Relaxed structures from a DFT study of interstitial S inside the layer in free-standing monolayer 1T-ZrS2

They can include metastable forms and reference structures, such as a clean host or a free molecule. Learned potentials proposed many of the starting structures, and made any amorphous part.

A slab (S73Zr36, charge +2), relaxed in HSE06:
109
Lattice="22.0655 0 0 -11.0328 19.1093 0 0 0 19" pbc="T T F"
S 19.464 2.745 7.404
S 19.955 1.014 8.446
S 18.215 4.029 8.457
S -3.654 10.598 8.512
S 14.698 10.597 8.523
S -5.519 13.793 8.504
S -1.806 13.797 8.534
S 12.859 13.787 8.523
S -7.349 17.005 8.522
S -3.659 17.007 8.544
S 1.84 1.084 8.627
S 5.553 1.111 8.588
S 9.202 1.08 8.624
S 0.143 4.316 8.609
S -1.813 7.401 8.619
S 9.21 7.419 8.646
S 12.889 7.395 8.61
S 16.633 7.362 8.598
S 0.069 10.607 8.569
S 3.708 10.607 8.645
S 7.365 10.618 8.637
S 11.038 10.608 8.597
S 1.867 13.788 8.606
S 5.52 13.793 8.634
S 9.184 13.821 8.601
S 0.013 16.988 8.599
S 3.664 16.965 8.644
S 11.028 17.079 8.596
S 12.85 1.049 8.653
S 16.473 1.013 8.716
S 11.033 4.237 8.652
S 14.718 4.159 8.685
S 3.709 4.263 8.669
S 7.371 4.258 8.664
S 1.881 7.429 8.66
S 5.539 7.43 8.671
S 7.294 17.022 8.673
Zr 3.774 0.007 9.947
Zr -1.714 3.25 9.868
Zr -1.777 9.618 9.931
Zr 16.52 9.586 9.913
Zr -3.669 12.744 9.921
Zr -5.499 15.915 9.929
Zr 12.894 15.868 9.917
Zr 14.728 6.338 10.02
Zr 12.876 9.539 10.023
Zr 9.213 9.556 10.048
Zr -7.344 12.735 9.961
Zr 0.013 12.749 10.005
Zr 11.03 12.736 10.02
Zr -1.847 15.91 9.974
Zr 9.184 15.942 10.012
Zr -3.654 19.101 10.025
Zr 1.922 3.201 10.119
Zr 5.554 3.209 10.104
Zr 9.187 3.186 10.103
Zr 12.808 3.184 10.092
Zr 0.065 6.42 10.11
Zr 3.723 6.386 10.114
Zr 7.385 6.382 10.105
Zr 11.047 6.373 10.082
Zr 1.887 9.561 10.084
Zr 5.55 9.559 10.094
Zr 3.684 12.718 10.081
Zr 7.374 12.736 10.068
Zr 1.811 15.887 10.051
Zr 5.493 15.856 10.076
Zr 3.564 19.034 10.083
Zr -0.038 19.089 10.062
Zr -3.613 6.565 10.161
Zr 7.164 19.045 10.241
Zr -10.821 19.05 10.161
Zr 16.405 3.037 10.252
S -0.053 2.148 11.408
S 18.473 2.159 11.411
S -1.832 5.238 11.408
S 16.642 5.276 11.411
S 14.762 8.494 11.41
S -5.501 11.665 11.37
S -1.857 11.675 11.397
S 12.906 11.689 11.416
S -3.696 14.839 11.381
S -7.351 14.865 11.374
S 11.064 14.892 11.408
S -5.521 18.013 11.413
S 9.218 18.128 11.404
S 3.711 2.077 11.493
S 7.364 2.088 11.508
S 11.015 2.094 11.524
S 1.861 5.314 11.546
S 5.545 5.308 11.543
S 9.224 5.31 11.526
S 12.91 5.314 11.5
S -0.013 8.534 11.478
S 3.698 8.51 11.532
S 7.394 8.51 11.518
S 11.071 8.507 11.484
S -3.653 8.574 11.466
S 1.822 11.689 11.487
S 5.539 11.691 11.509
S 9.229 11.693 11.478
S -0.04 14.838 11.453
S 3.655 14.844 11.507
S 7.386 14.878 11.487
S -9.108 18.012 11.473
S -1.869 18.003 11.464
S 1.775 17.996 11.52
S 14.62 2.048 11.596
S 5.418 17.989 11.586

A slab (S73Zr36, charge +1, net moment 1 μB), relaxed in HSE06:
109
Lattice="22.0655 0 0 -11.0328 19.1093 0 0 0 19" pbc="T T F"
S 9.189 7.437 7.612
S 9.188 1.013 7.75
S 7.32 4.204 7.692
S 11.059 4.204 7.691
S 5.452 7.434 7.701
S 12.923 7.434 7.693
S 7.323 10.671 7.7
S 11.054 10.67 7.695
S -3.653 10.604 7.824
S -0.032 10.604 7.827
S 3.628 10.643 7.758
S 14.752 10.646 7.753
S -5.519 13.839 7.824
S -1.841 13.805 7.784
S 1.832 13.838 7.827
S -3.71 16.973 7.824
S 0.025 16.971 7.823
S 5.425 0.999 7.888
S 12.957 0.998 7.888
S 3.588 4.204 7.906
S 14.789 4.202 7.897
S 1.734 7.39 7.895
S 16.649 7.392 7.888
S 5.5 13.916 7.894
S 9.188 13.903 7.906
S 12.881 13.917 7.89
S -1.843 7.374 8.04
S -7.413 17.02 8.042
S 3.728 17.021 8.046
S 1.666 0.938 8.382
S 16.71 0.936 8.379
S -0.202 4.164 8.382
S 18.585 4.166 8.38
S 7.324 17.199 8.383
S 11.056 17.2 8.384
Zr 7.353 6.373 9.047
Zr 11.027 6.374 9.047
S 20.223 1.061 9.089
Zr 9.19 3.197 9.117
Zr 5.519 9.551 9.132
Zr 9.19 9.555 9.051
Zr 12.862 9.551 9.124
Zr 7.373 0.007 9.236
Zr 11.006 0.008 9.23
Zr 5.516 3.2 9.224
Zr 12.864 3.201 9.223
Zr 3.687 6.367 9.239
Zr 14.694 6.367 9.224
Zr 1.847 9.573 9.244
Zr 16.532 9.573 9.239
Zr -3.677 12.743 9.222
Zr -0.009 12.743 9.229
Zr 3.664 12.721 9.236
Zr 7.359 12.73 9.234
Zr 11.022 12.73 9.225
Zr 14.716 12.72 9.235
Zr -1.843 15.924 9.223
Zr -1.843 9.572 9.319
Zr -5.505 15.92 9.319
Zr 1.819 15.92 9.321
Zr 3.758 0.012 9.518
Zr 14.621 0.012 9.525
Zr 0.043 6.44 9.52
Zr 18.335 6.439 9.519
Zr 5.473 15.851 9.528
Zr 12.906 15.851 9.523
Zr 1.842 3.191 9.561
Zr 16.54 3.191 9.553
Zr 9.193 15.915 9.56
Zr -1.84 3.441 10.239
Zr -10.813 18.982 10.233
Zr 7.13 18.981 10.228
S 9.19 5.341 10.503
S 7.38 8.478 10.508
S 11.002 8.479 10.506
S 10.971 2.149 10.616
S 7.41 2.15 10.618
S 5.593 5.352 10.602
S 12.791 5.354 10.596
S 3.722 8.534 10.627
S 14.657 8.532 10.619
S 5.502 11.621 10.624
S 9.193 11.592 10.601
S 12.876 11.621 10.619
S -5.512 11.684 10.671
S -1.845 11.73 10.696
S 1.828 11.684 10.675
S -3.637 14.839 10.695
S -0.049 14.841 10.698
S -1.84 18.042 10.67
S 3.88 2.167 10.849
S 14.503 2.17 10.848
S 16.406 5.464 10.845
S -3.721 8.629 10.799
S 0.033 8.628 10.801
S -7.258 14.76 10.799
S 3.573 14.76 10.802
S -5.381 18.017 10.798
S 1.692 18.017 10.799
S 1.969 5.463 10.853
S 7.287 14.67 10.854
S 11.097 14.667 10.852
S 20.224 1.06 11.157
S -1.844 5.667 11.218
S -8.885 17.872 11.217
S 5.203 17.873 11.22
S 0.49 2.414 11.387
S 17.89 2.416 11.379
S 9.194 17.472 11.388

A slab (S73Zr36, charge +1, net moment 1 μB), relaxed in HSE06:
109
Lattice="22.0655 0 0 -11.0328 19.1093 0 0 0 19" pbc="T T F"
S 20.259 2.323 7.293
S 20.233 0.731 8.475
S 0.181 4.336 8.603
S 18.223 4.334 8.609
S -1.83 7.464 8.704
S 1.888 7.463 8.743
S 16.519 7.462 8.748
S 1.865 1.014 8.754
S 16.546 1.015 8.769
S 5.565 1.086 8.765
S 9.206 1.084 8.799
S 12.847 1.086 8.773
S 3.734 4.259 8.76
S 7.38 4.267 8.814
S 11.031 4.266 8.818
S 14.675 4.258 8.769
S 9.205 7.449 8.826
S 12.861 7.45 8.81
S 5.548 7.451 8.806
S -3.683 10.629 8.763
S 0.026 10.63 8.763
S 3.708 10.629 8.802
S 7.372 10.633 8.833
S 11.037 10.632 8.833
S 14.701 10.627 8.803
S -5.514 13.792 8.788
S -1.828 13.802 8.776
S 1.858 13.795 8.791
S 5.534 13.79 8.808
S 9.204 13.812 8.828
S 12.875 13.786 8.804
S -7.335 16.97 8.775
S -3.659 16.996 8.781
S 0.005 16.997 8.784
S 3.68 16.973 8.783
S 7.335 17.01 8.83
S 11.074 17.001 8.82
Zr -1.832 3.189 9.709
Zr -3.665 6.387 10.135
Zr 0.007 6.387 10.133
Zr 3.781 0.011 10.15
Zr 7.392 0.006 10.228
Zr 11.017 0.006 10.231
Zr 14.629 0.012 10.162
Zr 1.874 3.193 10.157
Zr 5.541 3.216 10.24
Zr 12.867 3.217 10.247
Zr 16.534 3.195 10.171
Zr 3.689 6.382 10.201
Zr 14.718 6.382 10.208
Zr -5.508 9.549 10.208
Zr 1.851 9.549 10.205
Zr -1.829 9.566 10.159
Zr -7.327 12.718 10.25
Zr -3.663 12.738 10.211
Zr 0.007 12.738 10.211
Zr -9.148 15.859 10.206
Zr -5.486 15.916 10.201
Zr -1.828 15.916 10.204
Zr 1.83 15.917 10.206
Zr 5.493 15.86 10.214
Zr 9.205 15.939 10.231
Zr 9.204 3.205 10.261
Zr 7.368 6.384 10.255
Zr 11.04 6.385 10.259
Zr 5.53 9.559 10.256
Zr 9.204 9.558 10.264
Zr 12.879 9.559 10.257
Zr 3.671 12.719 10.251
Zr 7.373 12.738 10.276
Zr 11.037 12.738 10.274
Zr -10.816 19.045 10.335
Zr 7.16 19.049 10.354
S -0.11 2.186 11.404
S 18.52 2.192 11.418
S -1.828 5.179 11.387
S 3.675 2.122 11.611
S 14.731 2.124 11.623
S 1.822 5.298 11.593
S 16.587 5.302 11.602
S -3.654 8.471 11.601
S -0.002 8.47 11.599
S -1.828 11.661 11.631
S -3.663 14.862 11.644
S 0.004 14.862 11.646
S -5.504 18.051 11.638
S 1.845 18.051 11.645
S 9.209 18.144 11.571
S 7.361 2.121 11.668
S 11.044 2.122 11.672
S 5.51 5.318 11.667
S 9.203 5.319 11.692
S 12.896 5.32 11.673
S 3.672 8.487 11.656
S 7.362 8.502 11.694
S 11.046 8.503 11.696
S 14.736 8.49 11.66
S -5.493 11.674 11.659
S 1.836 11.673 11.659
S 5.519 11.687 11.689
S 9.205 11.693 11.706
S 12.89 11.688 11.688
S -7.33 14.874 11.662
S 3.673 14.873 11.666
S 7.362 14.893 11.674
S 11.05 14.894 11.671
S -9.097 18.043 11.693
S -1.83 18.041 11.66
S 5.44 18.043 11.707

A slab (S73Zr36), relaxed in HSE06:
109
Lattice="22.0655 0 0 -11.0328 19.1093 0 0 0 19" pbc="T T F"
S 1.826 7.436 7.62
S 5.53 7.434 7.616
S -0.02 10.637 7.615
S 3.676 10.64 7.614
S -1.858 13.827 7.649
S 5.501 1.057 7.707
S 9.211 1.063 7.685
S -0.037 4.227 7.733
S 7.372 4.242 7.655
S 11.066 4.24 7.69
S 3.69 4.257 7.66
S -1.869 7.428 7.669
S 9.217 7.436 7.654
S 12.892 7.434 7.689
S 16.556 7.426 7.704
S -3.699 10.635 7.654
S 7.364 10.617 7.654
S 11.042 10.649 7.706
S 14.703 10.643 7.689
S -5.545 13.83 7.689
S 1.836 13.846 7.658
S 5.526 13.862 7.722
S -3.696 16.998 7.685
S 0.016 17.003 7.694
S 1.847 1.094 7.789
S 12.922 1.056 7.758
S 14.754 4.226 7.763
S 18.399 4.214 7.799
S 9.183 13.799 7.785
S 12.838 13.866 7.787
S -7.418 17.004 7.788
S 3.723 17.014 7.789
S 16.72 0.978 8.041
S 10.925 17.062 8.03
S 20.146 0.969 8.058
S 7.409 17.124 8.054
Zr 1.828 9.573 9.029
Zr 5.505 9.551 9.047
Zr 7.385 0.016 9.111
Zr 11.061 0.006 9.144
Zr 5.54 3.208 9.108
Zr 9.211 3.193 9.106
Zr 1.874 3.266 9.146
Zr -0.009 6.403 9.081
Zr 3.687 6.401 9.053
Zr 7.366 6.375 9.069
Zr 11.046 6.37 9.106
Zr 9.196 9.541 9.105
Zr 12.883 9.54 9.115
Zr -5.517 9.567 9.111
Zr -1.846 9.571 9.066
Zr 3.656 12.749 9.07
Zr 7.315 12.689 9.137
Zr -7.357 12.754 9.134
Zr -3.679 12.753 9.096
Zr -0.007 12.757 9.059
Zr -5.519 15.937 9.134
Zr -1.839 15.938 9.103
Zr 3.735 0.021 9.223
Zr 12.884 3.19 9.164
Zr -3.687 6.382 9.17
Zr 14.73 6.361 9.151
Zr 11.054 12.698 9.219
Zr 1.835 15.945 9.156
Zr 14.757 0.022 9.256
Zr 0.115 0.136 9.291
Zr -1.842 3.222 9.266
Zr 16.564 3.152 9.262
Zr 9.145 15.777 9.29
Zr -9.199 15.94 9.312
Zr 5.493 15.928 9.255
Zr 7.482 19.048 9.83
S 7.369 2.143 10.541
S 5.521 5.346 10.508
S 9.188 5.324 10.525
S 1.863 5.394 10.531
S -3.665 8.543 10.546
S 0.007 8.534 10.495
S 3.664 8.516 10.479
S 7.335 8.491 10.505
S 11.031 8.491 10.541
S 5.464 11.635 10.522
S -5.505 11.691 10.545
S -1.835 11.691 10.505
S 1.819 11.674 10.488
S -0.023 14.847 10.536
S -3.67 14.866 10.542
S 11.018 2.136 10.57
S 3.72 2.189 10.581
S 12.862 5.332 10.573
S -1.807 5.403 10.606
S 16.546 5.379 10.625
S 14.716 8.518 10.558
S 9.168 11.628 10.576
S 12.898 11.654 10.592
S -7.311 14.85 10.626
S 3.621 14.808 10.594
S -1.846 18.048 10.552
S 1.786 18.031 10.615
S -5.47 18.054 10.592
S 14.672 2.155 10.671
S 0.1 2.308 10.684
S 7.254 14.703 10.677
S 11.053 14.79 10.701
S -9.11 18.085 10.704
S 18.376 2.325 10.827
S 5.345 17.973 10.821
S 8.546 17.24 11.385
S 9.58 19.031 11.386

A slab (S73Zr36), relaxed in HSE06:
109
Lattice="22.0655 0 0 -11.0328 19.1093 0 0 0 19" pbc="T T F"
S 20.227 2.173 7.247
S 20.222 0.663 8.608
S 0.176 4.407 8.574
S 18.207 4.403 8.581
S 1.865 1.022 8.682
S 16.518 1.021 8.703
S 5.56 1.077 8.743
S 3.738 4.287 8.727
S 14.651 4.281 8.74
S 9.199 1.074 8.792
S 12.833 1.075 8.764
S 7.375 4.276 8.8
S 11.019 4.273 8.806
S -1.839 7.498 8.762
S 1.873 7.493 8.786
S 5.54 7.468 8.828
S 9.195 7.458 8.846
S 12.849 7.462 8.826
S 16.515 7.487 8.784
S -3.682 10.634 8.846
S -5.513 13.779 8.846
S 12.873 13.763 8.846
S -7.335 16.943 8.778
S 3.657 16.944 8.806
S 7.303 16.923 8.801
S 11.076 16.922 8.787
S -3.664 16.973 8.809
S -0.004 16.974 8.823
S 0.008 10.637 8.854
S 3.689 10.632 8.872
S 7.358 10.627 8.881
S 11.026 10.624 8.873
S 14.699 10.626 8.857
S -1.834 13.788 8.857
S 1.84 13.782 8.868
S 5.511 13.766 8.868
S 9.19 13.769 8.851
Zr 20.227 3.139 9.553
Zr 3.739 0.007 10.121
Zr 14.649 0.008 10.15
Zr 1.841 3.205 10.08
Zr 16.548 3.205 10.097
Zr 7.372 0.005 10.219
Zr 11.016 0.005 10.233
Zr 5.518 3.209 10.207
Zr 9.194 3.2 10.242
Zr 12.87 3.209 10.223
Zr -3.657 6.365 10.177
Zr -0.02 6.365 10.177
Zr 3.669 6.383 10.205
Zr 14.719 6.382 10.209
Zr -5.505 15.917 10.242
Zr 9.194 15.929 10.206
Zr 12.89 15.883 10.23
Zr -10.879 19.078 10.223
Zr 7.202 19.079 10.238
Zr 7.354 6.378 10.264
Zr 11.034 6.378 10.265
Zr 1.836 9.542 10.281
Zr 16.553 9.543 10.271
Zr -1.839 9.557 10.261
Zr 5.516 9.557 10.305
Zr 9.194 9.555 10.307
Zr 12.872 9.557 10.294
Zr -7.342 12.725 10.302
Zr -3.676 12.735 10.297
Zr -0.001 12.735 10.309
Zr 3.665 12.725 10.326
Zr 7.357 12.738 10.324
Zr 11.031 12.738 10.312
Zr -1.839 15.917 10.26
Zr 1.828 15.917 10.269
Zr 5.498 15.883 10.255
S -0.114 2.198 11.336
S 18.508 2.199 11.347
S -1.838 5.145 11.383
S 9.199 18.136 11.53
S 3.647 2.128 11.561
S 7.344 2.127 11.649
S 14.741 2.133 11.584
S 1.827 5.27 11.591
S 16.563 5.276 11.599
S -9.129 18.065 11.636
S -5.527 18.075 11.633
S 11.038 2.13 11.659
S 5.5 5.299 11.66
S 9.193 5.304 11.692
S 12.887 5.305 11.668
S -3.677 8.46 11.67
S -0.004 8.457 11.674
S 3.672 8.463 11.704
S 7.355 8.481 11.729
S 11.037 8.484 11.726
S 14.716 8.469 11.698
S -5.513 11.672 11.727
S -1.843 11.666 11.727
S 1.832 11.668 11.743
S 9.198 11.683 11.75
S 12.875 11.678 11.737
S -7.343 14.878 11.697
S -3.68 14.88 11.704
S -0.007 14.88 11.717
S 3.666 14.877 11.723
S 7.368 14.897 11.702
S 11.029 14.898 11.69
S -1.844 18.065 11.674
S 1.844 18.077 11.657
S 5.457 18.067 11.66
S 5.518 11.675 11.753

A slab (S73Zr36, charge -1, net moment 1 μB), relaxed in HSE06:
109
Lattice="22.0655 0 0 -11.0328 19.1093 0 0 0 19" pbc="T T F"
S 9.202 7.436 7.441
S 9.188 1.008 7.548
S 3.678 4.247 7.525
S 7.346 4.218 7.472
S 11.046 4.223 7.486
S 5.487 7.438 7.472
S 12.911 7.441 7.516
S 3.628 10.638 7.548
S 7.341 10.639 7.485
S 11.061 10.646 7.516
S 5.452 0.999 7.627
S 12.923 1.013 7.614
S 14.718 4.249 7.58
S 1.752 7.407 7.626
S -0.045 10.61 7.647
S 14.755 10.642 7.604
S 1.813 13.819 7.626
S 9.2 13.807 7.58
S 5.5 13.871 7.613
S -3.705 16.95 7.647
S 0.002 16.955 7.626
S 16.626 7.406 7.674
S -3.657 10.611 7.674
S -5.51 13.822 7.675
S -1.854 13.793 7.651
S 12.889 13.881 7.674
S 3.706 17.003 7.707
S -1.85 7.39 7.764
S -7.397 16.998 7.765
S 1.671 0.942 7.917
S 16.712 0.963 7.885
S -0.187 4.16 7.916
S 18.562 4.159 7.948
S 7.352 17.177 7.886
S 11.045 17.182 7.949
S 20.256 1.078 8.204
Zr 1.876 3.205 8.937
Zr 9.199 3.182 8.905
Zr 7.356 6.37 8.866
Zr 11.033 6.369 8.888
Zr 5.516 9.56 8.904
Zr 9.193 9.556 8.887
Zr 5.534 3.176 8.973
Zr 12.871 3.176 8.985
Zr 16.542 3.187 9.03
Zr 3.678 6.388 8.972
Zr 14.711 6.373 9.021
Zr 1.827 9.554 9.023
Zr 12.871 9.554 8.955
Zr 3.674 12.748 9.013
Zr 7.346 12.744 8.984
Zr 11.036 12.738 9.021
Zr 9.193 15.917 9.03
Zr -3.684 19.099 9.023
Zr 0.006 19.101 9.013
Zr -5.51 9.548 9.074
Zr -1.842 9.53 9.143
Zr -7.357 12.747 9.074
Zr -3.68 12.738 9.109
Zr -0.004 12.739 9.079
Zr -5.539 15.934 9.143
Zr -1.842 15.921 9.08
Zr 1.854 15.933 9.092
Zr 3.654 0.023 9.198
Zr 14.736 0.019 9.157
Zr 0.008 6.336 9.197
Zr 18.382 6.329 9.227
Zr 5.545 15.937 9.158
Zr 12.834 15.938 9.227
Zr 18.464 0.043 9.71
Zr 21.994 0.064 9.799
Zr 20.246 3.089 9.798
S 9.185 5.322 10.317
S 7.362 8.479 10.317
S 11.004 8.477 10.34
S 10.994 2.147 10.397
S 7.384 2.155 10.396
S 5.562 5.334 10.356
S 12.814 5.324 10.389
S 3.719 8.502 10.395
S 14.663 8.498 10.446
S 5.517 11.633 10.396
S 9.178 11.621 10.388
S 12.853 11.635 10.446
S 3.765 2.206 10.483
S 14.606 2.165 10.501
S 1.954 5.342 10.483
S 16.448 5.339 10.537
S -5.531 11.67 10.518
S -1.831 11.693 10.539
S 1.858 11.669 10.47
S 3.653 14.815 10.517
S 7.339 14.751 10.501
S 11.009 14.76 10.537
S -3.66 14.861 10.539
S -0.006 14.859 10.512
S -1.837 18.069 10.47
S 1.785 18.05 10.517
S -3.705 8.535 10.579
S 0.044 8.535 10.551
S -7.332 14.818 10.58
S -5.458 18.064 10.552
S 5.392 17.976 10.726
S 17.979 2.277 10.849
S -1.824 5.447 10.791
S -9.066 17.991 10.792
S 0.477 2.4 10.891
S 9.122 17.617 10.851
S 20.579 1.263 11.559

A slab (S73Zr36, charge -1, net moment 1 μB), relaxed in HSE06:
109
Lattice="22.0655 0 0 -11.0328 19.1093 0 0 0 19" pbc="T T F"
S 9.19 7.434 7.524
S 7.334 4.209 7.593
S 11.046 4.209 7.592
S 5.469 7.439 7.593
S 12.911 7.439 7.592
S 7.326 10.654 7.593
S 11.054 10.654 7.593
S 9.19 1.003 7.674
S 3.649 4.235 7.716
S 14.731 4.235 7.716
S 3.621 10.649 7.675
S 14.759 10.649 7.675
S 9.19 13.832 7.716
S 5.439 0.997 7.773
S 12.941 0.997 7.773
S 1.74 7.404 7.774
S 16.64 7.404 7.773
S -3.649 10.617 7.765
S -0.036 10.617 7.765
S -5.506 13.832 7.765
S -1.843 13.803 7.757
S 1.821 13.832 7.765
S 5.491 13.9 7.773
S 12.889 13.9 7.773
S -3.699 16.961 7.764
S 0.014 16.961 7.764
S -1.843 7.385 7.907
S -7.401 17.013 7.907
S 3.716 17.013 7.907
S 1.651 0.932 8.157
S 16.729 0.932 8.157
S -0.21 4.156 8.158
S 18.59 4.156 8.157
S 7.329 17.213 8.157
S 11.051 17.214 8.157
S 20.223 1.065 8.649
Zr 9.19 3.189 9.024
Zr 7.351 6.372 8.964
Zr 11.029 6.372 8.964
Zr 5.514 9.556 9.024
Zr 9.19 9.558 8.964
Zr 12.866 9.556 9.024
Zr 5.514 3.188 9.112
Zr 12.867 3.188 9.112
Zr 3.675 6.373 9.113
Zr 14.706 6.373 9.112
Zr 7.351 12.741 9.112
Zr 11.029 12.741 9.112
Zr 7.354 0.001 9.157
Zr 11.027 0.001 9.157
Zr 1.836 3.188 9.229
Zr 16.544 3.188 9.229
Zr -1.843 9.546 9.246
Zr -5.52 9.56 9.157
Zr 1.835 9.56 9.158
Zr -7.356 12.741 9.157
Zr -3.679 12.743 9.196
Zr -0.006 12.743 9.196
Zr 3.671 12.741 9.158
Zr -5.53 15.932 9.246
Zr -1.842 15.925 9.196
Zr 1.844 15.932 9.246
Zr 9.19 15.926 9.23
Zr 3.683 0.024 9.367
Zr 14.697 0.024 9.367
Zr 0.02 6.37 9.368
Zr 18.36 6.369 9.367
Zr 5.527 15.908 9.367
Zr 12.854 15.908 9.367
Zr -1.843 3.218 10.082
Zr -11.011 19.097 10.082
Zr 7.326 19.097 10.082
S 9.19 5.338 10.414
S 7.375 8.482 10.414
S 11.005 8.482 10.414
S 7.396 2.159 10.522
S 10.984 2.159 10.522
S 5.577 5.347 10.488
S 12.804 5.347 10.488
S 3.725 8.517 10.523
S 14.655 8.517 10.523
S 5.519 11.625 10.523
S 9.19 11.606 10.488
S 12.861 11.625 10.523
S -5.532 11.674 10.603
S -1.843 11.705 10.645
S 1.847 11.674 10.604
S -3.661 14.853 10.645
S -0.025 14.853 10.645
S -1.843 18.064 10.603
S 3.818 2.187 10.672
S 14.562 2.187 10.672
S 1.96 5.405 10.673
S 16.42 5.405 10.672
S -3.72 8.574 10.69
S 0.034 8.574 10.69
S 7.332 14.71 10.673
S 11.048 14.71 10.673
S -7.31 14.793 10.69
S 3.625 14.793 10.69
S -5.433 18.044 10.69
S 1.748 18.044 10.689
S -1.843 5.547 11.007
S -8.993 17.932 11.007
S 5.308 17.932 11.007
S 0.49 2.411 11.102
S 17.889 2.411 11.102
S 9.19 17.479 11.102
S 20.223 1.064 11.476

A slab (S73Zr36, charge -1, net moment 1 μB), relaxed in HSE06:
109
Lattice="22.0655 0 0 -11.0328 19.1093 0 0 0 19" pbc="T T F"
S 9.205 1.042 7.639
S 3.673 4.232 7.613
S 7.364 4.228 7.594
S 11.063 4.23 7.627
S -1.866 7.421 7.64
S 1.819 7.428 7.582
S 5.522 7.429 7.564
S 9.215 7.434 7.594
S 12.895 7.433 7.639
S -3.696 10.627 7.635
S -0.021 10.629 7.596
S 3.671 10.636 7.582
S 7.367 10.628 7.613
S -1.857 13.813 7.635
S 1.835 13.831 7.64
S 5.488 1.034 7.666
S 12.921 1.038 7.705
S -0.039 4.213 7.693
S 14.756 4.217 7.705
S 16.559 7.423 7.665
S 14.708 10.64 7.661
S 11.043 10.656 7.666
S -5.543 13.817 7.678
S 5.526 13.853 7.693
S -3.698 16.977 7.661
S 0.013 16.983 7.666
S 1.798 1.043 7.766
S 18.4 4.211 7.752
S 9.191 13.847 7.765
S 12.846 13.852 7.762
S -7.411 16.984 7.761
S 3.715 16.994 7.752
S 16.721 0.963 7.956
S 20.176 0.984 7.997
S 10.968 17.024 7.989
S 7.398 17.07 7.997
Zr 5.523 3.189 9.046
Zr 9.205 3.179 9.043
Zr 3.675 6.376 9.001
Zr 7.359 6.369 9.003
Zr 11.044 6.365 9.042
Zr 9.195 9.549 9.046
Zr -1.844 9.554 9.047
Zr 1.834 9.559 9.005
Zr 5.51 9.555 9.002
Zr -0.002 12.745 9.047
Zr 7.363 0.002 9.074
Zr 1.845 3.201 9.101
Zr 12.889 3.176 9.097
Zr 14.731 6.35 9.1
Zr -0.007 6.372 9.056
Zr 18.383 6.361 9.136
Zr 12.875 9.548 9.074
Zr 16.546 9.554 9.086
Zr -3.683 12.743 9.083
Zr 3.672 12.746 9.055
Zr 7.344 12.727 9.1
Zr 14.7 12.747 9.128
Zr -5.527 15.931 9.128
Zr -1.839 15.929 9.086
Zr 1.845 15.934 9.136
Zr 0.028 19.103 9.1
Zr 3.681 0.01 9.184
Zr 14.779 0.008 9.2
Zr 16.577 3.123 9.201
Zr 20.216 3.183 9.228
Zr 11.027 12.733 9.185
Zr 5.513 15.936 9.228
Zr 0.035 0.063 9.348
Zr 9.157 15.863 9.347
Zr 12.858 15.933 9.284
Zr 7.531 19.009 9.747
S 5.523 5.331 10.448
S 3.673 8.496 10.435
S 7.339 8.478 10.448
S 7.365 2.141 10.487
S 11.018 2.134 10.512
S 3.717 2.176 10.543
S 9.185 5.314 10.459
S 12.856 5.317 10.512
S 1.868 5.371 10.486
S -3.668 8.526 10.519
S 0.011 8.517 10.468
S 11.023 8.477 10.487
S 14.708 8.5 10.517
S 5.478 11.623 10.486
S 9.168 11.618 10.543
S -5.503 11.672 10.529
S -1.834 11.676 10.49
S 1.824 11.657 10.468
S -0.023 14.839 10.519
S -3.665 14.856 10.529
S -1.845 18.047 10.517
S 14.675 2.145 10.61
S -1.812 5.394 10.571
S 16.538 5.358 10.575
S 12.887 11.638 10.562
S -7.303 14.834 10.613
S 3.618 14.797 10.571
S 1.791 18.033 10.575
S -5.473 18.055 10.561
S 0.088 2.302 10.672
S 7.244 14.698 10.671
S 11.077 14.775 10.704
S -9.095 18.055 10.704
S 18.377 2.305 10.772
S 5.354 17.967 10.772
S 8.52 17.243 11.436
S 9.555 19.034 11.436
